Relaxed surfaces of LaSTlSe4SnPb2 (R3m)

Miller indices refer to the conventional cell with roughly a = 4.3 Å, c = 55.4 Å. A slab's termination, or an adsorbate's site, needn't be the most stable one. Unless it was free, the lattice is the bulk crystal's, which may come from another functional.

A (0001) slab (2 La, 4 Pb, 2 S, 8 Se, 2 Sn and 2 Tl atoms), relaxed in r2SCAN with the first 10 atoms held:
20
Lattice="4.3371 0 0 0 7.5121 0 0 0 34.0672" pbc="T T F"
Se 0 0 13.292
Se 2.169 3.756 13.292
Pb 0 2.504 14.883
Pb 2.169 6.26 14.883
Se 2.169 1.252 16.971
Se 0 5.008 16.971
Pb 0 0 18.565
Pb 2.169 3.756 18.565
Se 0 2.504 20.704
Se 2.169 6.26 20.704
Tl 0 0.015 8.009
Se 0 2.49 9.818
Se 2.169 6.269 9.797
Sn 0 4.943 11.228
Sn 2.169 1.289 11.262
La 2.169 1.237 22.353
La 0 5.034 22.444
S 0 0.064 23.834
S 2.169 3.677 23.926
Tl 0 2.361 25.646

A (11-20) slab (5 La, 10 Pb, 5 S, 20 Se, 5 Sn and 5 Tl atoms), relaxed in r2SCAN:
50
Lattice="7.5121 0 0 2.504 18.4272 0 0 0 24.3142" pbc="T T F"
Tl 4.788 3.678 7.891
Se 5.089 9.249 7.901
Pb 7.32 10.758 7.901
Se 2.695 12.933 7.876
Pb 4.932 14.455 7.938
Se 7.862 16.667 7.862
La 0.148 0.004 7.985
Se 7.393 5.687 8.033
Sn 2.081 7.113 8
S 2.457 1.442 8.068
Se 6.35 12.817 9.845
Pb 8.865 14.61 9.818
Se 3.63 5.727 9.868
Sn 6.069 7.377 9.859
Se 8.722 9.125 9.864
Pb 3.705 10.9 9.876
Se 3.882 16.542 9.919
La 6.41 18.32 9.909
S 6.372 1.408 9.974
Tl 1.169 3.667 10.082
La 0.13 0.001 12.157
S 2.661 1.216 12.157
Tl 4.927 3.858 12.157
Se 7.485 5.877 12.157
Sn 2.243 7.188 12.157
Se 5.115 9.35 12.157
Pb 7.448 10.734 12.157
Se 2.7 12.931 12.157
Pb 5.065 14.311 12.157
Se 7.729 16.67 12.157
Tl 1.169 3.667 14.233
S 6.372 1.408 14.34
Se 3.63 5.727 14.446
Se 8.722 9.125 14.45
Pb 3.705 10.9 14.438
Se 3.882 16.542 14.395
La 6.41 18.32 14.405
Sn 6.069 7.377 14.455
Se 6.35 12.817 14.469
Pb 8.865 14.61 14.496
S 2.457 1.442 16.246
La 0.148 0.004 16.33
Se 7.393 5.687 16.281
Sn 2.081 7.113 16.314
Tl 4.788 3.678 16.423
Se 5.089 9.249 16.413
Pb 7.32 10.758 16.413
Se 2.695 12.933 16.438
Pb 4.932 14.455 16.376
Se 7.862 16.667 16.452

A (0001) slab (1 La, 2 Pb, 1 S, 4 Se, 1 Sn and 1 Tl atoms), relaxed in r2SCAN with the first 4 atoms held:
10
Lattice="4.3371 0 0 -2.1686 3.7561 0 0 0 31.6838" pbc="T T F"
Se 0 0 13.292
Pb 0 2.504 14.883
Se 2.169 1.252 16.971
Pb 0 0 18.565
Tl 0 0 8.13
Se 0 2.504 9.877
Sn 2.169 1.252 11.546
Se 0 2.504 20.411
La 2.169 1.252 22.379
S 0 0 23.544

A (1 0 -1 10) slab (4 La, 8 Pb, 4 S, 16 Se, 4 Sn and 4 Tl atoms), relaxed in r2SCAN with the first 20 atoms held:
40
Lattice="4.3371 0 0 0 22.2782 0 0 0 25.3678" pbc="T T F"
Se 2.169 6.877 10.927
Tl 0 4.497 11.03
Se 2.169 20.079 11.039
Sn 0 8.821 11.12
Se 2.169 11.134 11.062
Se 2.169 15.584 11.066
La 0 22.241 11.083
Pb 0 13.154 11.203
Pb 0 17.606 11.205
S 2.169 1.822 11.334
Se 0 8.988 14.034
Tl 2.169 6.608 14.137
Se 0 22.19 14.146
La 2.169 2.074 14.19
Sn 2.169 10.932 14.227
Se 0 13.245 14.169
Se 0 17.695 14.173
Pb 2.169 15.265 14.31
Pb 2.169 19.717 14.312
S 0 3.933 14.441
Tl 2.169 2.55 7.961
Se 0 4.733 8.038
Se 0 17.951 8.133
La 2.169 19.989 8.149
Sn 2.169 6.681 8.155
Se 0 8.963 8.191
Pb 2.169 10.904 8.192
Se 0 13.41 8.239
Pb 2.169 15.323 8.185
S 0 21.849 8.293
Se 2.169 11.151 17.036
Sn 0 12.961 17.002
Pb 0 17.414 17.113
Pb 0 21.944 17.118
Se 2.169 2.089 17.224
La 0 4.29 17.176
Tl 0 8.565 17.17
Se 2.169 15.498 17.17
Se 2.169 19.952 17.164
S 2.169 6.046 17.318

A (10-17) slab (8 La, 16 Pb, 8 S, 32 Se, 8 Sn and 8 Tl atoms), relaxed in r2SCAN with the first 30 atoms held:
80
Lattice="8.6742 0 0 -2.1686 20.4052 0 0 0 29.2078" pbc="T T F"
S 2.169 17.324 12.328
S 6.506 17.324 12.328
Tl 0 20.014 12.435
Tl 4.337 20.014 12.435
Se 0 1.977 12.695
Se 4.337 1.977 12.695
Sn 2.169 3.869 13.182
Sn 6.506 3.869 13.182
Se 0 6.164 13.477
Se 4.337 6.164 13.477
Pb 2.169 8.139 13.924
Pb 6.506 8.139 13.924
Se 0 10.561 14.158
Se 4.337 10.561 14.158
Pb 2.169 12.539 14.604
Pb 6.506 12.539 14.604
Se 0 15.009 14.816
Se 4.337 15.009 14.816
La 2.169 17.139 15.189
La 6.506 17.139 15.189
S 0 18.937 15.72
S 4.337 18.937 15.72
Tl 0 1.222 15.827
Tl 4.337 1.222 15.827
Se 2.169 3.591 16.087
Se 6.506 3.591 16.087
Sn 0 5.482 16.574
Sn 4.337 5.482 16.574
Se 2.169 7.777 16.868
Se 6.506 7.777 16.868
Pb 2.167 9.778 7.942
Se 0.109 11.7 8.035
Se 4.224 11.7 8.034
La 6.504 13.608 8.623
La 2.167 13.791 8.627
S -0.092 15.479 8.942
S 4.426 15.481 8.942
Tl 6.501 18.511 9.129
Tl 2.179 18.563 9.131
Se 2.171 0.278 9.494
Se 6.501 0.279 9.496
Sn 0.026 2.181 9.927
Sn 4.337 2.173 9.922
Se 2.162 4.45 10.262
Se 6.505 4.437 10.253
Pb -0.028 6.323 10.594
Pb 4.365 6.321 10.594
Se 2.167 8.958 10.669
Se 6.502 8.836 10.95
Pb -0.089 10.787 11.198
Pb 4.421 10.789 11.199
Se 2.168 13.401 11.513
Se 6.505 13.363 11.517
La 0 15.541 11.797
La 4.337 15.54 11.798
Pb -0.026 9.84 17.322
Pb 4.363 9.84 17.321
Se 6.506 12.226 17.616
Se 2.168 12.223 17.656
Pb 0.055 14.302 18.116
Pb 4.281 14.303 18.116
Se 2.169 16.744 18.232
Se 6.504 16.704 18.341
La 0.025 18.931 18.486
La 4.311 18.933 18.485
S 0.001 0.208 18.863
S 4.335 0.247 18.881
Tl 2.161 2.788 19.143
Tl 6.516 2.788 19.147
Se -0.002 5.293 19.354
Se 4.347 5.288 19.353
Sn 6.513 7.102 19.618
Sn 2.179 7.166 19.648
Se 0.05 9.493 20.147
Se 4.287 9.493 20.147
Pb 2.168 11.382 20.468
Pb 6.506 11.593 20.477
Se -0.101 13.836 20.906
Se 4.435 13.837 20.906
Pb 6.504 15.605 21.179

A (0001) slab (3 La, 6 Pb, 3 S, 12 Se, 3 Sn and 3 Tl atoms), relaxed in r2SCAN with the first 15 atoms held:
30
Lattice="7.5121 0 0 3.7561 6.5057 0 0 0 34.0672" pbc="T T F"
Se 0 0 13.292
Se 3.756 2.169 13.292
Se 7.512 4.337 13.292
Pb 2.504 0 14.883
Pb 6.26 2.169 14.883
Pb 2.504 4.337 14.883
Se 5.008 0 16.971
Se 1.252 2.169 16.971
Se 5.008 4.337 16.971
Pb 0 0 18.565
Pb 3.756 2.169 18.565
Pb 7.512 4.337 18.565
Se 2.504 0 20.704
Se 6.26 2.169 20.704
Se 2.504 4.337 20.704
Tl 0 0 8.051
Tl 3.756 2.168 8.051
Se 2.473 0.053 9.848
Se 6.229 2.115 9.848
Se 2.565 4.337 9.848
Sn 5.014 0.01 11.355
Sn 1.258 2.158 11.355
Sn 4.996 4.337 11.355
La 1.279 2.169 22.477
La 4.995 4.36 22.477
La 8.751 6.483 22.477
S 7.468 0.076 23.858
S 3.844 2.169 23.858
S 7.468 4.261 23.858
Tl 6.26 2.169 25.684
